Relaxed crystal structures

HfOS (R-3m), relaxed in r2SCAN+rVV10:
{"group": "R-3m", "cell": {"a": 3.58, "c": 26.715}, "sites": [["Hf", "6c", 0, 0, 0.1124], ["O", "6c", 0, 0, 0.1936], ["S", "6c", 0, 0, 0.3902]]}

HfOS (Pnma), relaxed in r2SCAN+rVV10:
{"group": "Pnma", "cell": {"a": 6.193, "b": 3.465, "c": 8.01}, "sites": [["Hf", "4c", 0.3016, 0.25, 0.0922], ["O", "4c", 0.6321, 0.25, 0.0386], ["S", "4c", 0.0311, 0.25, 0.8302]]}

HfOS (R3m), relaxed in r2SCAN+rVV10:
{"group": "R3m", "cell": {"a": 3.513, "c": 13.174}, "sites": [["Hf", "3a", 0, 0, 0], ["O", "3a", 0, 0, 0.7046], ["S", "3a", 0, 0, 0.2088]]}

HfOS (P63mc), relaxed in r2SCAN+rVV10:
{"group": "P6_3mc", "cell": {"a": 3.517, "c": 8.72}, "sites": [["Hf", "2b", "1/3", "2/3", 0], ["O", "2a", 0, 0, 0.0573], ["S", "2b", "1/3", "2/3", 0.3123]]}

HfOS (C2/m), relaxed in r2SCAN+rVV10:
{"group": "C2/m", "cell": {"a": 11.499, "b": 3.499, "c": 9.371, "beta": 106.87}, "sites": [["Hf", "4i", 0.8801, 0, 0.0607], ["Hf", "4i", 0.6914, 0, 0.2936], ["O", "4i", 0.0645, 0, 0.1421], ["O", "4i", 0.3134, 0, 0.9449], ["S", "4i", 0.3696, 0, 0.2692], ["S", "4i", 0.1344, 0, 0.4508]]}

HfNS (P-3m1), relaxed in r2SCAN+rVV10:
{"group": "P-3m1", "cell": {"a": 3.611, "c": 8.168}, "sites": [["Hf", "2d", "1/3", "2/3", 0.161], ["N", "2d", "1/3", "2/3", 0.8945], ["S", "2c", 0, 0, 0.3743]]}

CaHfS3 (Pnma), relaxed in r2SCAN+rVV10:
{"group": "Pnma", "cell": {"a": 6.984, "b": 9.525, "c": 6.493}, "sites": [["Ca", "4c", 0.0926, 0.25, 0.9672], ["Hf", "4b", 0, 0, 0.5], ["S", "4c", 0.4674, 0.25, 0.1234], ["S", "8d", 0.31, 0.0618, 0.682]]}

HfOS (Pnma), relaxed in r2SCAN+rVV10:
{"group": "Pnma", "cell": {"a": 9.821, "b": 3.528, "c": 5.539}, "sites": [["Hf", "4c", 0.1799, 0.25, -0.0574], ["O", "4c", 0.8045, 0.25, 0.2559], ["S", "4c", 0.9298, 0.25, 0.7674]]}
